Relaxed surfaces of W44Zr8Bi8Cs (P4/mmm)

Miller indices refer to the conventional cell with roughly a = 6.4 Å, c = 30.6 Å. A slab's termination, or an adsorbate's site, needn't be the most stable one. Unless it was free, the lattice is the bulk crystal's, which may come from another functional.

A (001) slab (16 Bi, 2 Cs, 88 W and 16 Zr atoms), relaxed in r2SCAN+rVV10:
122
Lattice="8.9895 0 0 0 8.9895 0 0 0 47.0905" pbc="T T F"
Cs 0 0 8.457
Bi 4.495 2.259 11.449
Bi 2.259 4.495 11.449
Bi 6.731 4.495 11.449
Bi 4.495 6.731 11.449
Bi 2.271 0 11.523
Bi 6.719 0 11.523
Bi 0 2.271 11.523
Bi 0 6.719 11.523
Zr 4.495 4.495 13.843
Zr 0 0 13.86
Zr 4.495 0 13.852
Zr 2.258 2.258 13.854
Zr 6.731 2.258 13.854
Zr 0 4.495 13.852
Zr 2.258 6.731 13.854
Zr 6.731 6.731 13.854
W 2.248 0 15.727
W 6.741 0 15.727
W 0 2.248 15.727
W 4.495 2.248 15.726
W 2.248 4.495 15.726
W 6.741 4.495 15.726
W 0 6.741 15.727
W 4.495 6.741 15.726
W 0 0 17.224
W 4.495 0 17.225
W 2.248 2.248 17.225
W 6.741 2.248 17.225
W 0 4.495 17.225
W 4.495 4.495 17.225
W 2.248 6.741 17.225
W 6.741 6.741 17.225
W 2.247 0 18.841
W 6.742 0 18.841
W 0 2.247 18.841
W 4.495 2.247 18.842
W 2.247 4.495 18.842
W 6.742 4.495 18.842
W 0 6.742 18.841
W 4.495 6.742 18.842
W 0 0 20.386
W 4.495 0 20.387
W 2.247 2.247 20.387
W 6.742 2.247 20.387
W 0 4.495 20.387
W 4.495 4.495 20.387
W 2.247 6.742 20.387
W 6.742 6.742 20.387
W 2.247 0 21.972
W 6.742 0 21.972
W 0 2.247 21.972
W 4.495 2.247 21.972
W 2.247 4.495 21.972
W 6.742 4.495 21.972
W 0 6.742 21.972
W 4.495 6.742 21.972
W 0 0 23.545
W 4.495 0 23.545
W 2.247 2.247 23.545
W 6.742 2.247 23.545
W 0 4.495 23.545
W 4.495 4.495 23.545
W 2.247 6.742 23.545
W 6.742 6.742 23.545
W 2.247 0 25.118
W 6.742 0 25.118
W 0 2.247 25.118
W 4.495 2.247 25.118
W 2.247 4.495 25.118
W 6.742 4.495 25.118
W 0 6.742 25.118
W 4.495 6.742 25.118
W 0 0 26.703
W 4.495 0 26.704
W 2.247 2.247 26.704
W 6.742 2.247 26.704
W 0 4.495 26.704
W 4.495 4.495 26.704
W 2.247 6.742 26.704
W 6.742 6.742 26.704
W 2.247 0 28.248
W 6.742 0 28.248
W 0 2.247 28.248
W 4.495 2.247 28.249
W 2.247 4.495 28.249
W 6.742 4.495 28.249
W 0 6.742 28.248
W 4.495 6.742 28.249
W 0 0 29.865
W 4.495 0 29.865
W 2.247 2.247 29.865
W 6.743 2.247 29.865
W 0 4.495 29.865
W 4.495 4.495 29.866
W 2.247 6.743 29.865
W 6.743 6.743 29.865
W 2.247 0 31.364
W 6.743 0 31.364
W 0 2.247 31.364
W 4.495 2.246 31.363
W 2.246 4.495 31.363
W 6.743 4.495 31.363
W 0 6.743 31.364
W 4.495 6.743 31.363
Zr 0 0 33.248
Zr 4.495 0 33.239
Zr 2.236 2.236 33.236
Zr 6.753 2.236 33.236
Zr 0 4.495 33.239
Zr 4.495 4.495 33.23
Zr 2.236 6.753 33.236
Zr 6.753 6.753 33.236
Bi 2.236 0 35.642
Bi 6.754 0 35.642
Bi 0 2.236 35.642
Bi 4.495 2.224 35.568
Bi 2.224 4.495 35.568
Bi 6.765 4.495 35.568
Bi 0 6.754 35.642
Bi 4.495 6.765 35.568
Cs 4.495 4.495 38.633

A (110) slab (24 Bi, 3 Cs, 132 W and 24 Zr atoms), relaxed in r2SCAN+rVV10 with the first 61 atoms held:
183
Lattice="8.9895 0 0 0 30.7105 0 0 0 27.623" pbc="T T F"
W 2.247 0 12.691
W 6.742 0 12.691
W 0 1.574 12.691
W 4.495 1.574 12.691
W 2.247 3.158 12.691
W 6.742 3.158 12.691
W 0 4.704 12.691
W 4.495 4.704 12.691
W 2.247 6.32 12.691
W 6.742 6.32 12.691
W 0 7.819 12.691
W 4.495 7.819 12.691
Zr 2.247 9.687 12.691
Zr 6.742 9.687 12.691
Bi 0 12.057 12.697
Bi 4.495 12.057 12.685
Bi 0 18.653 12.697
Bi 4.495 18.653 12.685
Zr 2.247 21.024 12.691
Zr 6.742 21.024 12.691
W 0 22.892 12.691
W 4.495 22.892 12.691
W 2.247 24.391 12.691
W 6.742 24.391 12.691
W 0 26.006 12.691
W 4.495 26.006 12.691
W 2.247 27.552 12.691
W 6.742 27.552 12.691
W 0 29.137 12.691
W 4.495 29.137 12.691
W 0 0 14.938
W 4.495 0 14.938
W 2.247 1.574 14.938
W 6.742 1.574 14.938
W 0 3.158 14.938
W 4.495 3.158 14.938
W 2.247 4.704 14.938
W 6.742 4.704 14.938
W 0 6.32 14.938
W 4.495 6.32 14.938
W 2.247 7.819 14.938
W 6.742 7.819 14.938
Zr 0 9.691 14.938
Zr 4.495 9.689 14.938
Bi 2.241 12.057 14.938
Bi 6.748 12.057 14.938
Cs 4.495 15.355 14.938
Bi 2.241 18.653 14.938
Bi 6.748 18.653 14.938
Zr 0 21.02 14.938
Zr 4.495 21.021 14.938
W 2.247 22.892 14.938
W 6.742 22.892 14.938
W 0 24.39 14.938
W 4.495 24.39 14.938
W 2.247 26.006 14.938
W 6.742 26.006 14.938
W 0 27.552 14.938
W 4.495 27.552 14.938
W 2.247 29.137 14.938
W 6.742 29.137 14.938
Bi 4.495 10.209 6.785
Bi 4.495 20.501 6.785
Zr 2.06 9.216 7.908
Zr 6.929 9.216 7.908
Bi 0 11.444 7.861
Bi 0 19.267 7.861
Zr 2.06 21.494 7.908
Zr 6.929 21.494 7.908
W 0 7.45 8.229
W 4.495 7.59 8.163
W 4.495 23.12 8.163
W 0 23.261 8.229
W 2.246 0 8.288
W 6.743 0 8.288
W 0 1.538 8.277
W 4.495 1.538 8.279
W 2.25 3.083 8.292
W 6.74 3.083 8.292
W 0 4.563 8.262
W 4.495 4.599 8.272
W 2.274 6.151 8.296
W 6.716 6.151 8.296
W 2.274 24.559 8.296
W 6.716 24.559 8.296
W 0 26.147 8.262
W 4.495 26.111 8.272
W 2.25 27.628 8.292
W 6.74 27.628 8.292
W 0 29.172 8.277
W 4.495 29.173 8.279
Cs 0 15.355 9.875
Bi 2.316 11.821 10.084
Bi 6.674 11.821 10.084
Bi 2.316 18.89 10.084
Bi 6.674 18.89 10.084
Zr 4.495 9.67 10.221
Zr 4.495 21.04 10.221
W 2.258 7.777 10.406
W 6.731 7.777 10.406
W 2.258 22.934 10.406
W 6.731 22.934 10.406
W 0 0 10.456
W 4.495 0 10.456
W 2.249 1.554 10.452
W 6.741 1.554 10.452
W 0 3.127 10.463
W 4.495 3.126 10.466
W 2.254 4.662 10.462
W 6.735 4.662 10.462
W 0 6.252 10.477
W 4.495 6.268 10.468
Zr 0 9.578 10.459
Zr 0 21.133 10.459
W 4.495 24.443 10.468
W 0 24.458 10.477
W 2.254 26.048 10.462
W 6.735 26.048 10.462
W 0 27.584 10.463
W 4.495 27.584 10.466
W 2.249 29.157 10.452
W 6.741 29.157 10.452
W 2.248 0 17.17
W 6.741 0 17.17
W 0 1.554 17.178
W 4.495 1.554 17.176
W 2.248 3.127 17.166
W 6.741 3.127 17.166
W 0 4.664 17.166
W 4.495 4.663 17.164
W 2.246 6.263 17.168
W 6.744 6.263 17.168
W 0 7.776 17.229
W 4.495 7.777 17.224
W 0 22.935 17.229
W 4.495 22.933 17.224
W 2.246 24.447 17.168
W 6.744 24.447 17.168
W 0 26.047 17.166
W 4.495 26.048 17.164
W 2.248 27.584 17.166
W 6.741 27.584 17.166
W 0 29.157 17.178
W 4.495 29.157 17.176
Zr 2.241 9.611 17.297
Zr 6.749 9.611 17.297
Zr 2.241 21.099 17.297
Zr 6.749 21.099 17.297
Bi 4.495 11.737 17.509
Bi 4.495 18.974 17.509
Bi 0 11.724 17.559
Bi 0 18.986 17.559
W 0 0 19.338
W 4.495 0 19.341
W 0 3.078 19.339
W 4.495 3.08 19.34
W 0 6.134 19.338
W 4.495 6.141 19.33
Cs 0 15.355 19.261
W 0 24.576 19.338
W 4.495 24.569 19.33
W 0 27.633 19.339
W 4.495 27.63 19.34
W 2.248 1.538 19.351
W 6.741 1.538 19.351
W 2.248 4.583 19.366
W 6.742 4.583 19.366
W 2.246 7.537 19.437
W 6.743 7.537 19.437
W 2.246 23.173 19.437
W 6.743 23.173 19.437
W 2.248 26.128 19.366
W 6.742 26.128 19.366
W 2.248 29.172 19.351
W 6.741 29.172 19.351
Zr 0 9.135 19.784
Zr 4.495 9.152 19.752
Zr 0 21.576 19.784
Zr 4.495 21.558 19.752
Bi 2.243 10.861 20.297
Bi 6.747 10.861 20.297
Bi 2.243 19.85 20.297
Bi 6.747 19.85 20.297

A (001) slab (8 Bi, 1 Cs, 44 W and 8 Zr atoms), relaxed in r2SCAN+rVV10 with the first 48 atoms held:
61
Lattice="6.3565 0 0 0 6.3565 0 0 0 43.7925" pbc="T T F"
Zr 0 0 13.856
Zr 3.178 0 13.858
Zr 0 3.178 13.858
Zr 3.178 3.178 13.855
W 1.589 1.589 15.726
W 4.767 1.589 15.726
W 1.589 4.767 15.726
W 4.767 4.767 15.726
W 0 0 17.225
W 3.178 0 17.225
W 0 3.178 17.225
W 3.178 3.178 17.225
W 1.589 1.589 18.841
W 4.767 1.589 18.841
W 1.589 4.767 18.841
W 4.767 4.767 18.841
W 0 0 20.387
W 3.178 0 20.387
W 0 3.178 20.387
W 3.178 3.178 20.387
W 1.589 1.589 21.971
W 4.767 1.589 21.971
W 1.589 4.767 21.971
W 4.767 4.767 21.971
W 0 0 23.545
W 3.178 0 23.545
W 0 3.178 23.545
W 3.178 3.178 23.545
W 1.589 1.589 25.119
W 4.767 1.589 25.119
W 1.589 4.767 25.119
W 4.767 4.767 25.119
W 0 0 26.704
W 3.178 0 26.704
W 0 3.178 26.704
W 3.178 3.178 26.704
W 1.589 1.589 28.249
W 4.767 1.589 28.249
W 1.589 4.767 28.249
W 4.767 4.767 28.249
W 0 0 29.865
W 3.178 0 29.865
W 0 3.178 29.865
W 3.178 3.178 29.866
W 1.589 1.589 31.364
W 4.767 1.589 31.364
W 1.589 4.767 31.364
W 4.767 4.767 31.364
Cs 0 0 8.384
Bi 1.596 1.596 11.503
Bi 4.761 1.596 11.503
Bi 1.596 4.761 11.503
Bi 4.761 4.761 11.503
Zr 0 0 33.245
Zr 3.178 0 33.245
Zr 0 3.178 33.245
Zr 3.178 3.178 33.245
Bi 1.589 1.589 35.643
Bi 4.767 1.589 35.643
Bi 1.589 4.767 35.643
Bi 4.767 4.767 35.643

A (111) slab (24 Bi, 3 Cs, 132 W and 24 Zr atoms), relaxed in r2SCAN+rVV10 with the first 85 atoms held:
183
Lattice="8.9895 0 0 4.4947 31.0377 0 0 0 30.9966" pbc="T T F"
W 2.247 1.498 12.617
W 6.742 1.498 12.617
Bi 6.736 17.155 12.637
Bi 11.243 17.155 12.637
W 4.495 3.027 12.841
W 8.989 3.027 12.841
Zr 4.495 19.496 12.98
Zr 8.989 19.498 12.98
W 2.247 4.626 13.075
W 6.742 4.626 13.075
W 4.495 6.109 13.292
W 8.989 6.109 13.292
W 6.742 21.348 13.251
W 11.237 21.348 13.251
W 4.495 22.831 13.468
W 8.989 22.831 13.468
Zr 2.247 7.958 13.563
Zr 6.742 7.958 13.563
W 6.742 24.431 13.702
W 11.237 24.431 13.702
Bi 4.495 10.304 13.9
Bi 8.989 10.302 13.912
W 4.495 25.96 13.926
W 8.989 25.96 13.926
W 6.742 27.528 14.156
W 11.237 27.528 14.156
W 4.495 29.085 14.383
W 8.989 29.085 14.383
W 6.742 30.642 14.611
W 11.237 30.642 14.611
W 4.495 1.172 14.841
W 8.989 1.172 14.841
Bi 4.495 16.83 14.855
Bi 8.989 16.828 14.867
W 2.247 2.702 15.065
W 6.742 2.702 15.065
Zr 6.742 19.175 15.204
Zr 11.237 19.175 15.204
W 4.495 4.301 15.299
W 8.989 4.301 15.299
W 2.247 5.784 15.516
W 6.742 5.784 15.516
W 4.495 21.023 15.475
W 8.989 21.023 15.475
W 6.742 22.506 15.692
W 11.237 22.506 15.692
Zr 4.495 7.634 15.787
Zr 8.989 7.636 15.787
W 4.495 24.105 15.926
W 8.989 24.105 15.926
Bi 2.241 9.977 16.13
Bi 6.748 9.977 16.13
W 6.742 25.634 16.15
W 11.237 25.634 16.15
W 4.495 27.202 16.379
W 8.989 27.202 16.379
Cs 4.495 13.241 16.607
W 6.742 28.759 16.607
W 11.237 28.759 16.607
W 4.495 30.317 16.835
W 8.989 30.317 16.835
W 2.247 0.847 17.065
W 6.742 0.847 17.065
Bi 6.748 16.504 17.085
Bi 11.231 16.504 17.085
W 4.495 2.376 17.288
W 8.989 2.376 17.288
Zr 4.495 18.847 17.428
Zr 8.989 18.846 17.427
W 2.247 3.975 17.522
W 6.742 3.975 17.522
W 4.495 5.458 17.739
W 8.989 5.458 17.739
W 6.742 20.697 17.698
W 11.237 20.697 17.698
W 4.495 22.181 17.916
W 8.989 22.18 17.916
Zr 2.247 7.307 18.01
Zr 6.742 7.307 18.01
W 6.742 23.78 18.15
W 11.237 23.78 18.15
Bi 8.989 9.653 18.347
Bi 4.495 9.651 18.359
W 4.495 25.309 18.373
W 8.989 25.309 18.373
Bi 6.738 19.068 7.621
Bi 11.241 19.068 7.621
Zr 4.495 20.782 8.259
Zr 8.989 20.775 8.261
W 6.742 22.301 8.851
W 11.237 22.301 8.851
W 4.495 23.674 9.14
W 8.989 23.671 9.141
W 6.742 25.212 9.34
W 11.237 25.212 9.34
W 4.495 26.698 9.586
W 8.989 26.696 9.585
W 6.742 28.223 9.804
W 11.237 28.223 9.804
W 4.495 29.754 10.036
W 8.989 29.752 10.034
Bi 4.495 17.834 10.136
Bi 8.989 17.839 10.141
W 2.248 0.251 10.244
W 6.741 0.251 10.244
W 4.495 1.788 10.474
W 8.989 1.787 10.473
W 2.248 3.285 10.67
W 6.742 3.285 10.67
Zr 6.743 19.941 10.678
Zr 11.236 19.941 10.678
W 4.495 4.846 10.932
W 8.989 4.839 10.928
W 4.495 21.729 10.99
W 8.989 21.732 10.993
W 2.246 6.242 11.076
W 6.743 6.242 11.076
Zr 4.495 7.922 11.088
Zr 8.989 7.904 11.059
Bi 2.237 9.818 11.059
Bi 6.753 9.818 11.059
W 6.742 23.223 11.27
W 11.237 23.223 11.27
W 4.495 24.806 11.503
W 8.989 24.806 11.504
Cs 8.989 13.63 11.567
W 6.742 26.329 11.729
W 11.237 26.329 11.729
W 4.495 27.888 11.945
W 8.989 27.889 11.946
W 6.743 29.429 12.178
W 11.236 29.429 12.178
W 4.495 30.973 12.39
W 8.989 30.973 12.391
W 6.744 26.872 18.6
W 11.235 26.872 18.6
W 4.495 28.416 18.817
W 8.989 28.416 18.817
W 6.743 29.957 19.046
W 11.236 29.957 19.046
W 4.495 0.482 19.259
W 8.989 0.48 19.263
W 2.255 2.002 19.488
W 6.735 2.002 19.488
Bi 4.495 16.517 19.529
W 4.495 3.593 19.713
W 8.989 3.578 19.702
Zr 6.526 18.838 19.866
Zr 11.453 18.838 19.866
W 8.989 20.488 19.923
W 4.495 20.656 19.929
W 2.257 5.077 19.994
W 6.733 5.077 19.994
W 6.777 21.956 20.062
W 11.202 21.956 20.062
Zr 8.989 6.871 20.208
W 4.495 23.541 20.329
W 8.989 23.507 20.316
Zr 4.495 6.917 20.444
Bi 8.989 17.468 20.41
W 6.744 25.018 20.512
W 11.235 25.018 20.512
W 4.495 26.561 20.749
W 8.989 26.559 20.749
Bi 2.332 9.035 20.903
Bi 6.657 9.035 20.903
W 6.743 28.092 20.958
W 11.236 28.092 20.958
W 4.495 29.62 21.191
W 8.989 29.621 21.19
W 2.249 0.117 21.401
W 6.741 0.117 21.401
Cs 8.989 12.23 21.379
W 4.495 1.618 21.645
W 8.989 1.581 21.649
W 2.276 3.158 21.848
W 6.714 3.158 21.848
W 8.989 4.431 22.1
W 4.495 4.563 22.185
Zr 2.049 6.139 22.675
Zr 6.94 6.139 22.675
Bi 8.989 8.346 23.058
Bi 4.495 6.954 23.914

A (112) slab (24 Bi, 3 Cs, 132 W and 24 Zr atoms), relaxed in r2SCAN+rVV10 with the first 126 atoms held:
183
Lattice="8.9895 0 0 0 31.9992 0 0 0 33.9446" pbc="T T F"
Bi 0 14.744 12.515
Bi 4.495 14.747 12.504
W 2.247 30.611 12.47
W 6.742 30.611 12.47
W 0 0.095 12.905
W 4.495 0.095 12.905
W 0 23.917 12.853
W 4.495 23.917 12.853
Zr 2.247 17.02 13.175
Zr 6.742 17.02 13.175
W 2.247 25.438 13.298
W 6.742 25.438 13.298
W 2.247 1.646 13.359
W 6.742 1.646 13.359
Cs 4.495 10.949 13.74
W 0 18.813 13.7
W 4.495 18.813 13.7
W 0 26.948 13.74
W 4.495 26.948 13.74
W 0 3.085 13.78
W 4.495 3.085 13.78
W 2.247 20.252 14.121
W 6.742 20.252 14.121
W 2.247 28.459 14.182
W 6.742 28.459 14.182
Zr 2.247 4.877 14.304
Zr 6.742 4.877 14.304
W 0 21.802 14.575
W 4.495 21.802 14.575
W 0 29.98 14.627
W 4.495 29.98 14.627
Bi 2.241 14.114 14.666
Bi 6.748 14.114 14.666
Bi 0 7.154 14.964
Bi 4.495 7.151 14.976
W 2.247 23.286 15.01
W 6.742 23.286 15.01
W 2.247 31.463 15.061
W 6.742 31.463 15.061
Zr 0 16.385 15.331
Zr 4.495 16.387 15.332
W 0 1.015 15.515
W 4.495 1.015 15.516
W 0 24.807 15.455
W 4.495 24.807 15.455
W 2.247 2.453 15.937
W 6.742 2.453 15.937
W 2.247 18.182 15.857
W 6.742 18.182 15.857
W 2.247 26.317 15.897
W 6.742 26.317 15.897
W 0 19.62 16.278
W 4.495 19.62 16.278
W 0 27.827 16.339
W 4.495 27.827 16.339
Zr 0 4.248 16.462
Zr 4.495 4.25 16.462
W 2.247 21.171 16.732
W 6.742 21.171 16.732
Bi 0 13.484 16.817
Bi 4.495 13.481 16.829
W 2.247 29.348 16.784
W 6.742 29.348 16.784
Bi 2.253 6.521 17.127
Bi 6.736 6.521 17.127
W 0 22.654 17.166
W 4.495 22.654 17.166
W 0 30.832 17.218
W 4.495 30.832 17.218
Zr 2.247 15.757 17.489
Zr 6.742 15.757 17.489
W 2.247 24.175 17.612
W 6.742 24.175 17.612
W 2.247 0.383 17.672
W 6.742 0.383 17.672
W 0 17.55 18.014
W 4.495 17.55 18.014
W 0 1.822 18.093
W 4.495 1.822 18.093
Cs 0 9.686 18.054
W 0 25.686 18.054
W 4.495 25.686 18.054
W 2.247 18.989 18.435
W 6.742 18.989 18.435
W 2.247 27.196 18.496
W 6.742 27.196 18.496
Zr 2.247 3.615 18.618
Zr 6.742 3.615 18.618
W 0 20.54 18.889
W 4.495 20.54 18.889
W 0 28.717 18.941
W 4.495 28.717 18.941
Bi 2.253 12.851 18.98
Bi 6.736 12.851 18.98
Bi 0 5.888 19.29
Bi 4.495 5.891 19.278
W 2.247 22.023 19.323
W 6.742 22.023 19.323
W 2.247 30.2 19.375
W 6.742 30.2 19.375
Zr 0 15.124 19.645
Zr 4.495 15.123 19.645
W 0 23.544 19.768
W 4.495 23.544 19.768
W 0 31.751 19.829
W 4.495 31.751 19.829
W 2.247 16.919 20.171
W 6.742 16.919 20.171
W 2.247 25.054 20.211
W 6.742 25.054 20.211
W 2.247 1.191 20.25
W 6.742 1.191 20.25
W 0 18.357 20.592
W 4.495 18.357 20.592
W 0 26.565 20.653
W 4.495 26.565 20.653
Zr 0 2.987 20.776
Zr 4.495 2.985 20.776
W 2.247 19.908 21.046
W 6.742 19.908 21.046
W 2.247 28.085 21.098
W 6.742 28.085 21.098
Bi 2.241 5.258 21.441
Bi 6.748 5.258 21.441
W 0 21.392 21.48
W 4.495 21.392 21.48
Bi 4.495 18.163 7.35
Bi 0 16.766 8.062
Zr 2.08 18.829 8.709
Zr 6.909 18.829 8.709
W 4.495 20.307 9.415
W 0 20.413 9.513
W 2.27 21.649 9.946
W 6.72 21.649 9.946
Bi 2.294 15.702 10.109
Bi 6.696 15.702 10.109
W 4.495 23.148 10.35
W 0 23.184 10.351
Zr 4.495 17.738 10.815
W 2.248 24.608 10.801
W 6.741 24.608 10.801
Zr 0 17.768 11.063
W 0 26.102 11.231
W 4.495 26.103 11.232
W 2.26 19.487 11.514
W 6.729 19.487 11.514
W 2.247 27.592 11.679
W 6.743 27.592 11.679
W 0 20.933 12.008
W 4.495 20.922 11.993
W 0 29.087 12.099
W 4.495 29.089 12.101
W 2.254 22.459 12.439
W 6.736 22.459 12.439
W 0 29.545 21.511
W 4.495 29.542 21.51
W 2.247 22.914 21.85
W 6.743 22.914 21.85
W 2.246 31.074 21.96
W 6.744 31.074 21.96
W 0 24.407 22.27
W 4.495 24.409 22.271
W 0 0.518 22.443
W 4.495 0.508 22.438
W 2.247 25.901 22.719
W 6.742 25.901 22.719
Cs 4.495 8.133 22.784
Zr 2.256 2.238 23.007
Zr 6.733 2.238 23.007
W 0 27.39 23.15
W 4.495 27.391 23.151
W 2.247 28.833 23.607
W 6.742 28.833 23.607
Bi 0 4.213 23.838
Bi 4.495 4.231 23.831
W 0 30.337 24.003
W 4.495 30.336 24.004
W 2.249 31.654 24.488
W 6.74 31.654 24.488
Zr 0 1.078 25.279
Zr 4.495 1.091 25.269
Bi 2.242 2.634 26.196
Bi 6.747 2.634 26.196

A (102) slab (16 Bi, 2 Cs, 88 W and 16 Zr atoms), relaxed in r2SCAN+rVV10 with the first 45 atoms held:
122
Lattice="6.3565 0 0 0 33.2379 0 0 0 28.2345" pbc="T T F"
W 0 32.999 12.13
W 3.178 32.999 12.13
W 1.589 20.99 12.318
W 4.767 20.99 12.318
Bi 1.593 12.982 12.438
Bi 4.763 12.982 12.438
Cs 0 9.325 12.649
W 0 25.944 12.649
W 3.178 25.944 12.649
Bi 1.593 5.668 12.86
Bi 4.763 5.668 12.86
W 1.589 30.898 12.98
W 4.767 30.898 12.98
W 0 18.889 13.168
W 3.178 18.889 13.168
Zr 0 2.872 13.417
Zr 3.178 2.876 13.419
W 1.589 23.882 13.515
W 4.767 23.882 13.515
W 0 28.862 13.857
W 3.178 28.862 13.857
W 1.589 16.896 14.063
W 4.767 16.896 14.063
W 1.589 0.538 14.171
W 4.767 0.538 14.171
W 0 21.81 14.377
W 3.178 21.81 14.377
W 1.589 26.79 14.719
W 4.767 26.79 14.719
Zr 0 14.56 14.816
Zr 3.178 14.562 14.817
W 0 31.784 15.066
W 3.178 31.783 15.066
W 1.589 19.774 15.255
W 4.767 19.774 15.255
Bi 1.593 11.763 15.383
Bi 4.763 11.763 15.383
W 0 24.728 15.586
W 3.178 24.728 15.586
Bi 1.593 4.456 15.788
Bi 4.763 4.456 15.788
W 1.589 29.683 15.916
W 4.767 29.683 15.916
W 0 17.673 16.105
W 3.178 17.673 16.105
W 1.683 19.898 8.296
W 4.673 19.898 8.296
Zr 0 17.648 8.57
Zr 3.178 17.6 8.588
W 0 24.278 8.692
W 3.178 24.253 8.688
W 1.591 29.143 9.05
W 4.766 29.143 9.05
Bi 1.58 15.124 9.324
Bi 4.776 15.124 9.324
W 0 0.819 9.397
W 3.178 0.819 9.398
W 1.576 22.337 9.365
W 4.781 22.337 9.365
Bi 1.592 6.514 9.695
Bi 4.765 6.514 9.695
W 0 27.217 9.738
W 3.178 27.213 9.736
W 1.588 32.097 10.051
W 4.768 32.097 10.051
W 0 20.212 10.294
W 3.178 20.2 10.329
Zr 0 3.967 10.418
Zr 3.178 3.963 10.41
W 1.591 25.136 10.582
W 4.765 25.136 10.582
W 0 30.075 10.927
W 3.178 30.075 10.928
W 1.585 18.107 10.985
W 4.772 18.107 10.985
W 1.589 1.736 11.203
W 4.768 1.736 11.203
W 0 23.064 11.484
W 3.178 23.053 11.474
W 1.589 27.996 11.805
W 4.767 27.996 11.805
Zr 0 15.81 11.923
Zr 3.178 15.802 11.921
Zr 0 1.692 16.372
Zr 3.178 1.689 16.37
W 1.589 22.684 16.431
W 4.767 22.684 16.431
W 0 27.628 16.76
W 3.178 27.633 16.764
W 1.589 15.698 17.034
W 4.767 15.698 17.034
W 1.585 32.547 17.132
W 4.771 32.547 17.132
W 0 20.6 17.309
W 3.178 20.6 17.309
W 1.59 25.563 17.66
W 4.766 25.563 17.66
Zr 0 13.431 17.794
Zr 3.178 13.425 17.791
W 3.178 30.501 17.929
W 0 30.496 17.954
W 1.589 18.576 18.181
W 4.768 18.576 18.181
W 0 23.472 18.498
W 3.178 23.474 18.499
Cs 0 6.917 18.555
Bi 1.589 10.929 18.633
Bi 4.768 10.929 18.633
W 0 16.613 18.833
W 3.178 16.612 18.833
W 1.583 28.405 18.879
W 4.773 28.405 18.879
Bi 1.585 2.865 19.077
Bi 4.771 2.865 19.077
W 1.59 21.545 19.182
W 4.767 21.545 19.182
Zr 0 0.13 19.325
Zr 3.178 0.144 19.317
W 0 26.457 19.537
W 3.178 26.468 19.538
W 1.644 30.966 19.885
W 4.713 30.966 19.885

A (102) slab (16 Bi, 2 Cs, 88 W and 16 Zr atoms), relaxed in r2SCAN+rVV10 with the first 45 atoms held:
122
Lattice="6.3565 0 0 0 33.2379 0 0 0 28.0294" pbc="T T F"
Cs 0 11.756 11.896
W 0 28.375 11.896
W 3.178 28.375 11.896
Bi 1.593 8.1 12.107
Bi 4.763 8.1 12.107
W 1.589 0.092 12.227
W 4.767 0.092 12.227
W 0 21.32 12.415
W 3.178 21.32 12.415
Zr 0 5.303 12.665
Zr 3.178 5.307 12.666
W 1.589 26.313 12.762
W 4.767 26.313 12.762
W 0 31.294 13.104
W 3.178 31.294 13.104
W 1.589 19.327 13.31
W 4.767 19.327 13.31
W 1.589 2.97 13.418
W 4.767 2.97 13.418
W 0 24.241 13.625
W 3.178 24.241 13.624
W 1.589 29.222 13.966
W 4.767 29.222 13.966
Zr 0 16.992 14.063
Zr 3.178 16.994 14.064
W 0 0.977 14.313
W 3.178 0.977 14.313
W 1.589 22.205 14.502
W 4.767 22.205 14.502
Bi 1.593 14.194 14.63
Bi 4.763 14.194 14.63
W 0 27.16 14.833
W 3.178 27.16 14.833
Bi 1.593 6.887 15.035
Bi 4.763 6.887 15.035
W 1.589 32.114 15.163
W 4.767 32.114 15.163
W 0 20.105 15.352
W 3.178 20.105 15.352
Zr 0 4.09 15.602
Zr 3.178 4.088 15.601
W 1.589 25.098 15.699
W 4.767 25.098 15.699
W 0 30.078 16.041
W 3.178 30.078 16.041
Zr 3.178 20.493 7.95
Zr 0 20.493 7.95
Bi 1.589 17.917 8.383
Bi 4.767 17.917 8.383
W 0 3.225 8.68
W 3.178 3.224 8.68
W 1.59 24.658 8.82
W 4.767 24.658 8.82
Bi 1.592 8.906 8.921
Bi 4.765 8.906 8.921
W 0 29.517 9.151
W 3.178 29.517 9.151
W 1.589 1.264 9.362
W 4.768 1.264 9.362
W 0 22.708 9.572
W 3.178 22.707 9.572
Zr 0 6.388 9.705
Zr 3.178 6.384 9.697
W 1.589 27.586 9.829
W 4.767 27.586 9.829
W 0 32.503 10.202
W 3.178 32.503 10.202
W 1.589 20.603 10.284
W 4.767 20.603 10.284
W 1.589 4.117 10.465
W 4.767 4.117 10.465
W 0 25.519 10.7
W 3.178 25.519 10.7
W 1.589 30.438 11.02
W 4.767 30.438 11.02
Zr 0 18.29 11.098
Zr 3.178 18.288 11.099
W 0 2.142 11.427
W 3.178 2.142 11.428
Bi 1.591 15.541 11.571
Bi 4.766 15.541 11.571
W 1.589 23.433 11.615
W 4.767 23.433 11.615
W 1.589 18.149 16.244
W 4.767 18.149 16.244
W 1.589 1.741 16.39
W 4.768 1.741 16.39
W 0 23.049 16.529
W 3.178 23.049 16.529
W 1.589 28.026 16.875
W 4.767 28.026 16.875
Zr 0 15.923 17.162
Zr 3.178 15.919 17.165
W 0 32.927 17.171
W 3.178 32.927 17.17
W 1.589 21.038 17.44
W 4.767 21.038 17.44
Bi 1.588 13.296 17.733
Bi 4.768 13.296 17.733
Cs 0 9.323 17.769
W 0 25.944 17.757
W 3.178 25.944 17.757
W 1.589 30.875 18.149
W 4.767 30.875 18.149
Bi 1.587 5.22 18.312
Bi 4.769 5.22 18.312
W 0 18.95 18.307
W 3.178 18.95 18.308
Zr 0 2.508 18.619
Zr 3.178 2.512 18.617
W 1.589 23.896 18.623
W 4.767 23.896 18.623
W 0 28.782 18.937
W 3.178 28.782 18.937
W 1.59 0.086 19.138
W 4.766 0.086 19.138
W 1.589 17.195 19.094
W 4.767 17.195 19.094
W 0 21.964 19.293
W 3.178 21.964 19.293
W 1.589 26.852 19.625
W 4.767 26.852 19.625
